Relaxed point defects in K2SrSnTe4 (P21212)

Each is one defect in a periodic cell, named by the atoms that it adds and removes. Nearby atoms may have rearranged, and its site needn't be the most stable one. Unless it was free, the lattice is the bulk crystal's, which may come from another functional.

One interstitial Sn atom (K12Sn7Sr6Te24, charge +1, atomic moments summing to 0.6 μB), relaxed in r2SCAN+rVV10:
49
Lattice="8.0442 -8.3582 0 8.0442 0 -8.7115 8.0442 8.3582 8.7115" pbc="T T T"
Te 14.269 -5.549 -8.039
K 8.191 -0.003 -7.045
Sr 12.071 -4.369 -5.851
Sn 11.997 1.282 -5.64
Te 14.612 -2.371 -4.914
Te 17.735 -5.548 -4.77
Te 10.797 -1.585 -4.138
Te 13.665 -6.54 -3.884
Te 13.633 1.965 -3.423
Sr 8.275 0.077 -3.063
Sr 16.076 -0.083 -2.644
Sn 4.227 -0.045 -2.347
K 7.99 -4.249 -2.187
K 16.057 4.183 -2.053
Sn 12.061 -0.038 -2.032
K 15.907 -4.209 -1.944
K 11.972 -4.209 -1.788
K 11.914 4.335 -1.677
Te 6.277 -1.416 -1.083
Te 21.958 -1.355 -0.661
Te 18.285 1.381 -0.653
Te 10.097 1.482 -0.723
Te 10.491 -7.113 -0.641
Te 13.865 -1.548 -0.473
Te 9.779 -2.542 0.387
Te 17.803 -2.806 0.746
Te 14.158 2.766 0.699
Te 17.811 5.306 0.662
Te 5.953 2.801 1.021
K 4.262 -1.23 1.306
K 8.024 0.104 1.713
K 16.062 0.007 1.769
Sn 8.069 -3.992 2.05
K 20.136 -0.037 2.063
K 11.972 0.322 2.085
Sn 16.015 4.041 2.287
Sn 8.002 4.19 2.392
Sr 12.039 -3.422 2.525
Sr 12.049 4.235 2.832
Te 14.679 5.956 3.755
Te 17.547 2.343 3.912
Te 9.504 2.429 3.925
Te 14.687 -2.328 3.973
Te 10.594 -1.601 4.869
Te 13.595 1.806 4.914
Te 10.661 6.606 4.88
Sr 16.164 -0.005 5.991
Sn 12.113 0.075 6.505
K 12.082 4.159 6.99

Te in place of one K atom (K11Sn6Sr6Te25, charge +1), loosely relaxed in r2SCAN+rVV10:
48
Lattice="8.0442 -8.3582 0 8.0442 0 -8.7115 8.0442 8.3582 8.7115" pbc="T T T"
Te 14.367 -5.485 -8.022
Te 14.551 -8.226 -6.882
K 11.766 0.04 -6.597
Sn 16.255 -4.163 -6.382
Sr 12.063 -4.132 -5.928
Te 14.672 -2.452 -4.876
Te 9.616 2.466 -4.775
Te 13.601 -6.642 -3.99
Te 10.679 -1.886 -3.772
Te 13.556 1.704 -3.833
Te 18.76 -1.75 -3.706
Sr 8.147 -0.021 -2.997
Sr 16.097 -0.063 -2.797
Sn 4.13 -0.087 -2.325
Sn 12.097 -0.04 -2.224
K 8.187 -4.116 -2.064
K 16.173 4.109 -2.101
K 16.095 -4.219 -2.036
K 12.188 -4.222 -1.694
K 12.035 4.105 -1.674
Te 10.388 -7.008 -0.804
Te 5.998 -1.429 -0.801
Te 13.918 -1.407 -0.664
Te 22.15 -1.305 -0.662
Te 10.205 1.305 -0.731
Te 18.249 1.41 -0.679
Te 17.947 5.663 0.649
Te 17.877 -2.787 0.718
Te 14.236 2.852 0.658
Te 9.984 -2.784 0.753
Te 6.2 2.818 0.771
K 7.973 -0.023 1.672
K 15.896 0.041 1.707
K 12 0.008 2.098
Sn 16.139 4.233 2.105
K 19.36 0.022 2.255
Sn 8.063 4.158 2.305
Sr 12.037 4.144 2.794
Sr 12.157 -4.149 2.887
Te 14.625 5.977 3.684
Te 9.53 2.348 3.836
Te 17.499 2.526 3.846
Te 14.7 -2.394 3.935
Te 13.617 1.792 4.922
Te 10.635 6.446 4.948
Sr 16.249 0.043 5.872
Sn 12.099 0.099 6.531
K 12.092 4.146 7.057

Te in place of one K atom (K11Sn6Sr6Te25, charge +3), relaxed in r2SCAN+rVV10:
48
Lattice="8.0442 -8.3582 0 8.0442 0 -8.7115 8.0442 8.3582 8.7115" pbc="T T T"
Te 14.321 -5.823 -7.956
Te 8.037 -0.011 -7.516
Sn 16.168 -4.327 -6.43
Sr 12.098 -4.131 -5.795
Te 9.436 1.854 -5.219
Te 14.761 -2.608 -4.783
Te 10.619 -1.772 -3.791
Te 13.542 1.791 -3.803
Te 18.756 -1.702 -3.729
Te 13.379 -6.616 -3.635
Sr 16.115 0.013 -2.781
Sr 8.029 -0.026 -2.734
Sn 4.002 -0.211 -2.186
Sn 12.076 0.024 -2.226
K 16.082 4.172 -2.176
K 8.019 -4.133 -2.1
K 16.109 -4.233 -1.962
K 12.09 -4.129 -1.582
K 12.086 4.186 -1.617
Te 10.053 -7.084 -0.705
Te 13.92 -1.346 -0.704
Te 22.088 -1.259 -0.723
Te 10.213 1.402 -0.72
Te 5.853 -1.547 -0.631
Te 18.269 1.476 -0.646
Te 9.873 -2.892 0.747
Te 17.904 -2.74 0.715
Te 6.215 2.779 0.744
Te 14.28 2.894 0.679
Te 17.821 5.863 0.722
K 8.085 -0.04 1.733
K 16.035 0.042 1.653
K 4.194 -0.006 2.144
K 12.06 -0.007 2.052
K 19.951 0.038 2.132
Sn 16.027 4.295 2.234
Sn 8.066 4.174 2.261
Sr 12.05 4.218 2.753
Sr 12.097 -4.254 2.865
Te 14.677 6.416 3.474
Te 14.608 -2.401 3.794
Te 9.547 2.411 3.827
Te 17.516 2.579 3.815
Te 13.584 1.904 4.836
Te 10.584 6.509 4.861
Sr 16.076 -0.003 5.636
Sn 12.081 0.213 6.464
K 11.999 4.157 6.996

Te in place of one K atom (K11Sn6Sr6Te25, charge -1), loosely relaxed in r2SCAN+rVV10:
48
Lattice="8.0442 -8.3582 0 8.0442 0 -8.7115 8.0442 8.3582 8.7115" pbc="T T T"
Te 14.474 -5.745 -7.879
K 11.534 -0.01 -6.535
Sn 16.171 -4.172 -6.37
Te 7.216 -0.289 -6.33
Sr 12.142 -4.233 -5.861
Te 14.611 -2.373 -4.926
Te 9.627 2.646 -4.634
Te 13.513 1.714 -3.905
Te 10.624 -1.907 -3.741
Te 13.49 -6.306 -3.594
Sr 8.046 0.069 -3.127
Sr 16.065 -0.016 -2.882
Sn 12.066 -0.037 -2.272
Sn 4.05 0.073 -2.219
K 16.154 4.196 -2.098
K 8.178 -4.231 -1.97
K 15.989 -4.121 -2.025
K 12.043 4.24 -1.78
K 11.977 -4.17 -1.491
Te 5.946 -1.344 -0.797
Te 10.201 1.348 -0.786
Te 18.217 1.384 -0.833
Te 10.144 -7.092 -0.676
Te 13.913 -1.372 -0.704
Te 21.851 -1.226 -0.722
Te 14.229 2.807 0.603
Te 17.924 -2.76 0.678
Te 18.021 5.471 0.684
Te 9.879 -2.73 0.761
Te 6.186 2.853 0.753
K 7.955 0.03 1.639
K 16.047 0.001 1.643
K 12.021 0.072 2.01
K 19.977 0.091 2.039
Sn 16.237 3.982 2.12
Sn 8.06 4.217 2.239
Sr 12.107 -4.104 2.83
Sr 12.083 4.213 2.763
Te 17.63 2.27 3.81
Te 9.525 2.435 3.786
Te 14.668 -2.375 3.861
Te 14.828 5.696 3.852
Te 10.556 -1.719 4.741
Te 13.572 1.86 4.803
Te 10.709 6.589 4.897
Sr 16.081 -0.035 5.903
Sn 12.039 0.029 6.319
K 12.192 4.107 7.12

Te in place of one K atom (K11Sn6Sr6Te25, charge -3), relaxed in r2SCAN+rVV10:
48
Lattice="8.0442 -8.3582 0 8.0442 0 -8.7115 8.0442 8.3582 8.7115" pbc="T T T"
Te 14.101 -5.266 -8.051
Te 8.059 -0.005 -6.866
K 11.859 -0.158 -6.624
Sn 16.045 -4.104 -6.506
Sr 12.105 -4.123 -5.773
Te 14.636 -2.202 -5.006
Te 9.516 2.553 -4.885
Te 18.55 -2.026 -3.87
Te 13.658 -6.192 -3.81
Te 13.531 1.72 -3.83
Te 10.62 -1.889 -3.709
Sr 7.966 0.055 -3.296
Sr 16.172 -0.064 -2.855
Sn 3.845 0.306 -2.322
Sn 20.242 -0.277 -2.246
Sn 12.077 -0.049 -2.236
K 16.021 -4.148 -2.14
K 7.969 -4.123 -2.012
K 16.179 4.169 -2.046
K 11.869 -4.373 -1.556
K 12.197 4.242 -1.637
Te 5.84 -1.193 -0.969
Te 10.179 1.387 -0.855
Te 18.349 1.274 -0.789
Te 13.925 -1.417 -0.69
Te 22.31 -1.124 -0.373
Te 9.761 -7.286 -0.265
Te 9.907 -2.753 0.689
Te 17.893 -2.85 0.657
Te 14.277 2.736 0.715
Te 6.164 2.829 0.73
Te 18.073 5.305 0.668
K 7.984 0.012 1.459
K 16.243 -0.003 1.733
K 12.001 -0.034 2.097
K 20.463 0.207 2.166
Sn 16.156 4.13 2.25
Sn 8.036 4.169 2.257
Sr 12.055 -4.164 2.829
Sr 12.061 4.151 2.811
Te 9.489 2.343 3.782
Te 14.608 5.816 3.845
Te 14.627 -2.414 3.861
Te 17.598 2.416 3.971
Te 10.623 6.596 4.715
Te 13.496 1.72 4.815
Sr 16.117 -0.001 5.853
K 12.083 4.211 6.876

Te in place of one K atom (K11Sn6Sr6Te25, charge +2, atomic moments summing to 0.6 μB), relaxed in r2SCAN+rVV10:
48
Lattice="8.0442 -8.3582 0 8.0442 0 -8.7115 8.0442 8.3582 8.7115" pbc="T T T"
Te 14.47 -5.922 -7.856
Te 8.222 -0.175 -7.493
K 12.09 0.009 -6.513
Sn 16.201 -4.264 -6.372
Sr 12.132 -4.214 -5.802
Te 14.669 -2.507 -4.865
Te 9.594 2.377 -4.775
Te 10.641 -1.844 -3.781
Te 13.551 1.768 -3.812
Te 13.39 -6.614 -3.65
Sr 8.081 0.015 -2.871
Sr 16.085 0.002 -2.799
Sn 4.018 -0.194 -2.176
Sn 12.087 -0.012 -2.233
K 16.05 4.17 -2.171
K 8.028 -4.114 -2.091
K 16.078 -4.207 -2.028
K 11.992 4.169 -1.716
K 12.087 -4.146 -1.563
Te 21.891 -1.285 -0.769
Te 5.906 -1.497 -0.665
Te 13.928 -1.367 -0.689
Te 10.216 1.342 -0.716
Te 18.225 1.473 -0.693
Te 10.109 -7.104 -0.625
Te 9.862 -2.843 0.727
Te 17.906 -2.739 0.691
Te 6.213 2.789 0.741
Te 14.228 2.878 0.652
Te 17.893 5.687 0.69
K 8.062 -0.014 1.721
K 16.042 0.047 1.658
K 12.058 0.014 2.038
K 19.993 0.024 2.089
Sn 8.059 4.198 2.24
Sn 16.028 4.212 2.211
Sr 12.111 -4.174 2.844
Sr 12.048 4.235 2.756
Te 14.704 6.343 3.448
Te 14.631 -2.369 3.801
Te 9.531 2.44 3.815
Te 17.508 2.515 3.827
Te 13.551 1.887 4.819
Te 10.618 -1.695 4.862
Te 10.569 6.53 4.895
Sr 16.024 -0.005 5.763
Sn 12.004 0.163 6.396
K 12.062 4.126 7.023

Te in place of one K atom (K11Sn6Sr6Te25, charge -2, atomic moments summing to 0.6 μB), loosely relaxed in r2SCAN+rVV10:
48
Lattice="8.0442 -8.3582 0 8.0442 0 -8.7115 8.0442 8.3582 8.7115" pbc="T T T"
Te 14.258 -5.456 -7.97
Te 8.083 -0.01 -6.878
K 11.933 -0.051 -6.582
Sn 16.128 -4.098 -6.456
Sr 12.092 -4.147 -5.836
Te 14.625 -2.247 -5
Te 9.586 2.704 -4.727
Te 13.616 -6.297 -3.856
Te 18.551 -1.861 -3.893
Te 13.53 1.771 -3.806
Te 10.677 -1.888 -3.749
Sr 8.036 0.018 -3.427
Sr 16.092 -0.035 -2.839
Sn 4.017 0.171 -2.333
Sn 12.074 -0.027 -2.244
K 15.975 -4.144 -2.079
K 8.088 -4.209 -1.981
K 16.134 4.174 -2.049
K 12.131 4.27 -1.676
K 11.897 -4.376 -1.575
Te 5.961 -1.263 -0.94
Te 10.159 1.38 -0.873
Te 18.286 1.342 -0.757
Te 13.893 -1.427 -0.693
Te 22.037 -1.174 -0.596
Te 10.059 -7.344 -0.488
Te 17.893 -2.814 0.684
Te 9.926 -2.741 0.685
Te 6.163 2.821 0.738
Te 14.224 2.77 0.703
Te 17.905 5.487 0.757
K 8.028 0.023 1.505
K 16.128 0.005 1.69
K 12.004 0.03 2.034
K 20.406 0.072 2.151
Sn 8.032 4.177 2.25
Sn 16.072 4.104 2.296
Sr 12.089 -4.103 2.811
Sr 12.019 4.143 2.818
Te 14.643 -2.397 3.85
Te 9.466 2.357 3.793
Te 17.587 2.359 3.875
Te 14.575 5.658 4.014
Te 13.488 1.732 4.84
Te 10.639 6.59 4.801
Sr 16.099 -0.023 5.866
Sn 12.064 -0.126 6.403
K 12.123 4.208 7.012

Te in place of one Sr atom (K12Sn6Sr5Te25, charge +2), relaxed in r2SCAN+rVV10:
48
Lattice="8.0442 -8.3582 0 8.0442 0 -8.7115 8.0442 8.3582 8.7115" pbc="T T T"
Te 14.191 -5.523 -8.055
K 8.011 0.047 -7.075
Sn 15.957 -4.121 -6.471
Sr 12.036 -4.203 -6.013
Te 14.457 -2.367 -4.854
Te 9.37 2.428 -4.892
Te 13.677 -6.614 -3.783
Te 18.589 -1.765 -3.774
Te 13.461 1.811 -3.8
Te 10.432 -1.715 -3.726
Te 8.039 0.014 -3.04
Sr 16.052 0.03 -2.742
Sn 4.088 -0.06 -2.31
Sn 11.994 0.074 -2.234
K 8.06 -4.263 -2.099
K 16.101 4.184 -2.089
K 16.014 -4.107 -2.047
K 12.034 -4.177 -1.648
K 12.047 4.177 -1.633
Te 6.273 -1.305 -1.007
Te 9.773 1.302 -0.978
Te 10.339 -7.076 -0.734
Te 21.933 -1.396 -0.692
Te 18.264 1.397 -0.688
Te 13.742 -1.282 -0.62
Te 9.797 -2.784 0.743
Te 14.349 2.807 0.743
Te 9.886 5.48 0.723
Te 17.986 5.667 0.66
Te 6.129 2.83 0.768
K 16.131 -0.03 1.731
K 7.996 0.019 1.807
K 20.108 -0.014 2.033
K 4.009 0.049 2.121
K 12.022 0.001 2.196
Sn 16.234 4.182 2.217
Sn 8.035 4.151 2.277
Sr 12.027 -4.121 2.881
Sr 12.125 4.171 2.855
Te 14.641 -2.415 3.847
Te 9.525 2.391 3.843
Te 14.762 5.979 3.797
Te 17.652 2.411 3.884
Te 10.672 6.571 4.825
Te 13.563 1.748 4.895
Sr 16.098 -0.077 5.904
Sn 12.059 0.006 6.491
K 12.062 4.159 6.971

Te in place of one Sr atom (K12Sn6Sr5Te25, charge -2), relaxed in r2SCAN+rVV10:
48
Lattice="8.0442 -8.3582 0 8.0442 0 -8.7115 8.0442 8.3582 8.7115" pbc="T T T"
Te 14.411 -5.605 -7.975
K 8.12 -0.015 -6.477
Sr 12.114 -3.965 -6.186
Te 14.74 -2.383 -5.008
Te 9.607 2.619 -4.89
Te 10.735 -1.766 -4.013
Te 13.628 1.825 -3.858
Te 18.677 -1.813 -3.806
Te 13.493 -6.981 -3.661
Sr 16.1 -0.065 -2.933
Sn 12.213 -0.099 -2.382
K 16.01 -4.28 -2.161
K 8.04 -3.054 -2.096
Te 8.017 0.692 -2.122
K 16.047 4.118 -2.116
Sn 3.881 -0.212 -1.997
K 11.959 -4.302 -1.876
K 12.112 4.206 -1.74
Te 14.015 -1.518 -0.817
Te 10.499 1.339 -0.759
Te 22.009 -1.342 -0.66
Te 18.25 1.292 -0.744
Te 10.124 -6.982 -0.594
Te 5.337 -1.715 -0.217
Te 10.067 -2.644 0.618
Te 17.891 -2.849 0.68
Te 14.103 2.637 0.666
Te 6.076 2.894 0.72
Te 17.709 5.516 0.651
K 7.923 0.021 1.312
K 16.097 -0.018 1.661
Sn 8.235 -4.084 2.128
K 12.104 -0.09 2.055
K 20.082 -0.064 2.124
K 3.949 0.279 2.177
Sn 15.941 4.084 2.206
Sn 7.988 4.16 2.228
Sr 12.103 -4.051 2.803
Sr 11.973 4.058 2.76
Te 9.443 2.289 3.713
Te 14.421 5.831 3.736
Te 14.673 -2.352 3.832
Te 17.639 2.453 3.767
Te 13.5 1.704 4.814
Te 10.468 6.472 4.983
Sr 16.125 0.134 5.946
Sn 12.107 -0.053 6.466
K 12.046 3.99 6.959

Te in place of one Sr atom (K12Sn6Sr5Te25, charge +1, atomic moments summing to 0.6 μB), relaxed in r2SCAN+rVV10:
48
Lattice="8.0442 -8.3582 0 8.0442 0 -8.7115 8.0442 8.3582 8.7115" pbc="T T T"
Te 14.223 -5.47 -8.01
K 7.987 0.005 -6.861
Sn 16.002 -4.072 -6.445
Sr 11.964 -4.125 -5.967
Te 14.505 -2.325 -4.878
Te 9.392 2.494 -4.819
Te 13.482 -6.63 -4.008
Te 10.448 -1.724 -3.854
Te 18.619 -1.78 -3.771
Te 13.502 1.76 -3.83
Sr 16.079 0.016 -2.753
Te 7.954 0.593 -2.682
Sn 12.07 -0.09 -2.329
Sn 4.017 -0.001 -2.33
K 8.114 -4.124 -2.121
K 16.066 4.14 -2.09
K 16.021 -4.105 -2.036
K 12.018 -4.186 -1.729
K 12.065 4.155 -1.662
Te 6.22 -1.154 -1.002
Te 10.107 1.267 -0.82
Te 10.291 -7.034 -0.697
Te 13.835 -1.408 -0.678
Te 21.955 -1.396 -0.667
Te 18.279 1.394 -0.699
Te 17.855 5.595 0.639
Te 17.939 -2.868 0.713
Te 14.262 2.666 0.656
Te 6.149 2.837 0.75
Te 9.868 -2.779 0.76
K 16.119 -0.069 1.694
K 8.035 0.039 1.771
K 20.052 -0.084 1.998
K 4.02 0.013 2.082
K 12.096 -0.041 2.178
Sn 16.079 4.104 2.191
Sn 8.05 4.153 2.27
Sr 12.128 4.11 2.805
Sr 12.065 -4.144 2.888
Te 9.528 2.395 3.849
Te 17.59 2.351 3.804
Te 14.668 5.825 3.806
Te 14.657 -2.417 3.857
Te 13.558 1.752 4.93
Te 10.637 6.545 4.867
Sr 16.103 -0.047 5.934
Sn 12.077 -0.013 6.502
K 12.097 4.192 7

Te in place of one Sr atom (K12Sn6Sr5Te25, charge -1, atomic moments summing to 0.6 μB), relaxed in r2SCAN+rVV10:
48
Lattice="8.0442 -8.3582 0 8.0442 0 -8.7115 8.0442 8.3582 8.7115" pbc="T T T"
Te 14.372 -5.501 -8.029
K 8.062 0.004 -6.679
Sr 12.104 -4.146 -5.98
Te 14.667 -2.334 -4.979
Te 9.486 2.544 -4.815
Te 10.656 -1.835 -3.956
Te 13.455 -6.764 -3.919
Te 13.552 1.766 -3.854
Te 18.646 -1.803 -3.772
Sr 16.092 -0.015 -2.86
Sn 12.155 -0.161 -2.385
Te 7.956 0.767 -2.259
Sn 3.941 -0.055 -2.204
K 15.985 -4.158 -2.088
K 8.115 -3.655 -2.141
K 16.072 4.161 -2.103
K 12.046 -4.238 -1.767
K 12.082 4.165 -1.698
Te 10.362 1.264 -0.793
Te 10.175 -6.96 -0.683
Te 13.974 -1.458 -0.748
Te 21.985 -1.364 -0.665
Te 18.271 1.343 -0.717
Te 5.649 -1.462 -0.583
Te 17.893 -2.876 0.692
Te 10.016 -2.698 0.69
Te 14.198 2.677 0.652
Te 17.843 5.532 0.682
Te 6.074 2.858 0.781
K 7.979 0.038 1.486
K 16.117 -0.035 1.69
K 20.06 -0.103 2.042
K 12.108 -0.084 2.087
K 3.959 0.068 2.094
Sn 8.153 -4.076 2.202
Sn 16.002 4.131 2.21
Sn 7.99 4.16 2.26
Sr 12.039 4.082 2.779
Sr 12.053 -4.134 2.889
Te 14.635 -2.381 3.85
Te 9.471 2.343 3.776
Te 17.554 2.424 3.804
Te 14.512 5.864 3.757
Te 13.505 1.736 4.855
Te 10.524 6.539 4.907
Sr 16.095 0.067 5.933
Sn 12.092 -0.031 6.482
K 12.069 4.109 6.99

Te in place of one Sn atom (K12Sn5Sr6Te25, charge +2), relaxed in r2SCAN+rVV10:
48
Lattice="8.0442 -8.3582 0 8.0442 0 -8.7115 8.0442 8.3582 8.7115" pbc="T T T"
Te 14.33 -5.549 -7.942
K 8.064 -0.068 -6.992
Te 16.126 -4.105 -6.413
Sr 12.15 -4.169 -5.85
Te 9.542 2.398 -4.887
Te 14.712 -2.589 -4.109
Te 10.528 -1.739 -4.121
Te 13.5 1.846 -3.969
Te 13.558 -6.645 -3.77
Te 18.665 -1.708 -3.753
Sr 7.914 -0.258 -2.816
Sr 16.265 0.243 -2.779
Sn 12.113 -0.097 -2.608
Sn 3.969 0.002 -2.201
K 8.014 -4.246 -2.114
K 16.147 4.286 -2.087
K 16.252 -4.619 -1.872
K 11.881 -4.211 -1.83
K 12.192 4.228 -1.716
Te 14.016 -1.614 -1.291
Te 10.13 -6.934 -0.725
Te 21.997 -1.343 -0.659
Te 5.777 -1.371 -0.597
Te 10.299 0.697 -0.579
Te 18.402 1.453 -0.627
Te 9.809 -1.995 0.429
Te 17.935 -2.882 0.635
Te 14.244 2.72 0.678
Te 6.04 2.939 0.713
Te 17.952 5.514 0.711
K 16.169 -0.057 1.601
K 3.838 0.134 1.949
K 7.566 0.087 2.048
K 20.124 -0.038 2.129
Sn 16.127 4.092 2.208
Sn 7.993 4.227 2.204
K 12.159 0.124 2.328
Sr 11.947 -3.966 2.743
Sr 12.078 4.184 2.81
Te 14.595 -2.342 3.772
Te 17.615 2.369 3.803
Te 9.473 2.458 3.773
Te 14.642 5.862 3.794
Te 10.601 6.577 4.897
Te 13.566 1.881 4.968
Sr 16.084 -0.001 5.842
Sn 12.142 0.049 6.512
K 12.073 4.234 7.031

K in place of one Te atom (K13Sn6Sr6Te23, charge +1), relaxed in r2SCAN+rVV10:
48
Lattice="8.0442 -8.3582 0 8.0442 0 -8.7115 8.0442 8.3582 8.7115" pbc="T T T"
Te 14.358 -5.407 -8
K 7.985 0.109 -7.128
K 11.904 -0.021 -6.584
Sr 12.133 -4.18 -6.005
Te 9.507 2.345 -4.858
Te 14.593 -2.475 -4.737
Te 13.573 -6.723 -4.096
Te 10.563 -1.92 -3.66
Te 13.567 1.709 -3.748
Sr 8.025 0.008 -2.959
Sr 16.035 -0.179 -2.703
K 7.795 -4.293 -2.322
Sn 4.114 0.032 -2.301
Sn 12.036 -0.015 -2.216
K 12.453 -4.328 -2.07
K 16.176 -4.3 -2.091
K 16.088 4.164 -2.068
K 12.009 4.117 -1.595
Te 10.342 -6.832 -0.778
Te 21.922 -1.398 -0.751
Te 18.213 1.338 -0.77
Te 5.931 -1.381 -0.712
Te 10.129 1.214 -0.59
Te 13.7 -1.467 -0.543
K 10.161 -2.267 -0.16
Te 17.881 -2.778 0.675
Te 14.236 2.832 0.725
Te 17.919 5.634 0.688
Te 6.058 2.924 0.773
K 16.077 0.017 1.706
K 7.729 0.133 1.906
K 20.054 -0.022 1.959
Sn 8.265 -3.974 2.216
K 12.194 0.22 2.222
Sn 16.109 4.217 2.218
Sn 8.029 4.219 2.255
Sr 12.043 4.234 2.852
Sr 12.122 -4.278 3.113
Te 14.623 6.02 3.717
Te 9.463 2.436 3.849
Te 17.583 2.447 3.789
Te 14.657 -2.375 3.877
Te 10.603 -1.758 4.793
Te 13.552 1.82 4.914
Te 10.624 6.595 4.93
Sr 16.134 0.009 5.924
Sn 12.068 0.01 6.43
K 12.03 4.163 7.095

K in place of one Te atom (K13Sn6Sr6Te23, charge +3), loosely relaxed in r2SCAN+rVV10:
48
Lattice="8.0442 -8.3582 0 8.0442 0 -8.7115 8.0442 8.3582 8.7115" pbc="T T T"
K 7.962 0.262 -7.282
Sr 11.928 -3.991 -6.069
Sn 15.479 -4.729 -5.496
Te 9.764 2.38 -4.812
Te 14.508 -2.372 -4.518
Te 13.622 -6.656 -4.438
Te 18.599 -1.776 -3.917
Te 13.483 1.544 -3.725
Te 10.522 -1.995 -3.618
Sr 8.023 -0.02 -3.047
K 7.861 -4.274 -2.653
Sr 16.049 -0.144 -2.478
Sn 4.17 -0.014 -2.257
K 12.557 -4.363 -2.097
Sn 11.973 -0.139 -2.089
K 16.048 4.162 -2.083
K 16.26 -4.277 -1.839
K 12.016 4.101 -1.586
Te 10.405 -6.774 -0.852
Te 21.962 -1.327 -0.812
Te 6.003 -1.534 -0.714
Te 18.309 1.375 -0.742
Te 10.01 1.096 -0.567
Te 13.608 -1.567 -0.393
K 9.791 -2.566 -0.011
Te 17.88 5.746 0.54
Te 6.577 -4.521 0.599
Te 14.257 2.776 0.624
Te 17.931 -2.764 0.708
Te 6.15 2.871 0.829
K 16.054 0.01 1.697
K 20.007 -0.122 1.843
K 3.884 0.025 2.017
K 7.779 0.118 2.062
Sn 16.108 4.239 2.059
K 12.126 0.222 2.23
Sn 8.127 4.198 2.309
Sr 12.113 4.181 2.79
Sr 12.384 -4.183 3.177
Te 14.645 6.088 3.535
Te 17.594 2.446 3.614
Te 14.81 -2.337 3.924
Te 9.528 2.449 3.941
Te 10.731 6.73 4.797
Te 13.591 1.811 4.865
Sr 16.2 0.036 5.863
Sn 12.076 0.021 6.369
K 11.9 4.155 6.884

K in place of one Te atom (K13Sn6Sr6Te23, charge -1), relaxed in r2SCAN+rVV10:
48
Lattice="8.0442 -8.3582 0 8.0442 0 -8.7115 8.0442 8.3582 8.7115" pbc="T T T"
Te 14.235 -5.565 -7.831
K 8.007 -0.092 -6.902
Sn 16.285 -4.18 -6.375
Sr 12.046 -3.876 -6.098
Te 14.596 -2.359 -4.841
Te 10.476 -1.467 -4.194
K 9.949 2.08 -4.241
Te 13.388 2.286 -4.137
Te 18.545 -1.795 -3.951
Te 13.928 -6.846 -3.631
Sr 15.707 0.055 -2.808
Sn 12.217 0.065 -2.267
Sr 8.092 -0.671 -2.186
Sn 4.191 -0.112 -2.072
K 15.957 4.113 -2.142
K 7.89 -4.532 -2.035
K 12.04 -4.106 -2.007
K 16.018 -3.971 -1.877
K 12.102 4.269 -1.638
Te 10.069 1.538 -0.864
Te 18.136 1.202 -0.804
Te 21.954 -1.34 -0.693
Te 10.353 -6.969 -0.636
Te 5.649 -1.774 -0.392
Te 13.92 -1.672 -0.251
Te 9.679 -2.655 0.36
Te 6.332 2.732 0.633
Te 17.756 5.534 0.566
Te 14.25 2.775 0.74
Te 10.01 5.577 0.824
K 16.124 -0.011 1.723
K 8.108 0.006 1.809
K 11.918 0.269 1.914
K 20.119 0.084 2.122
K 4.333 0.151 2.078
Sr 12.394 -3.538 2.17
Sn 16.112 4.13 2.285
Sn 8.109 4.156 2.272
Sr 12.099 4.146 2.899
Te 17.73 2.428 3.827
Te 14.827 -2.311 3.889
Te 9.533 2.386 3.918
Te 14.645 5.82 3.943
Te 13.569 1.662 4.872
Te 10.737 6.599 4.966
Sr 16.209 -0.069 5.946
Sn 12.019 -0.103 6.401
K 11.929 3.932 7.017

K in place of one Te atom (K13Sn6Sr6Te23, charge -3), relaxed in r2SCAN+rVV10:
48
Lattice="8.0442 -8.3582 0 8.0442 0 -8.7115 8.0442 8.3582 8.7115" pbc="T T T"
Te 14.153 -5.524 -7.933
K 7.868 -0.068 -6.787
Sn 16.251 -4.229 -6.434
Sr 12.124 -3.954 -5.983
Te 14.617 -2.276 -4.892
K 9.943 1.993 -4.331
Te 13.367 2.325 -4.199
Te 10.514 -1.602 -4.095
Te 14.478 -6.641 -3.923
Te 18.523 -1.79 -3.904
Sr 15.701 0.072 -2.856
Sr 8.063 -0.581 -2.269
Sn 12.286 -0.029 -2.309
Sn 4.101 0.23 -2.219
K 16.054 4.169 -2.173
K 7.922 -4.48 -1.968
K 16.007 -4.017 -1.988
K 12.014 -4.306 -1.927
K 12.125 4.242 -1.653
Te 10.212 1.472 -0.891
Te 18.117 1.263 -0.806
Te 21.927 -1.366 -0.646
Te 5.624 -1.563 -0.508
Te 10.041 -6.92 -0.283
Te 13.93 -1.714 -0.283
Te 9.716 -2.622 0.354
Te 6.336 2.713 0.579
Te 17.803 5.562 0.656
Te 14.257 2.783 0.774
Te 9.994 5.527 0.78
K 8.059 -0.017 1.682
K 16.164 -0.036 1.722
K 11.952 0.198 1.93
K 4.252 0.08 2.046
Sr 12.345 -3.628 2.16
K 20.167 0.084 2.27
Sn 16.145 4.121 2.337
Sn 8.049 4.172 2.257
Sr 12.026 4.15 2.958
Te 9.471 2.31 3.833
Te 14.748 -2.263 3.859
Te 17.753 2.37 3.905
Te 14.616 5.76 4.004
Te 13.563 1.65 4.909
Te 10.634 6.46 4.959
Sr 16.273 -0.061 6.065
Sn 12.008 -0.096 6.446
K 11.993 4.057 7.07
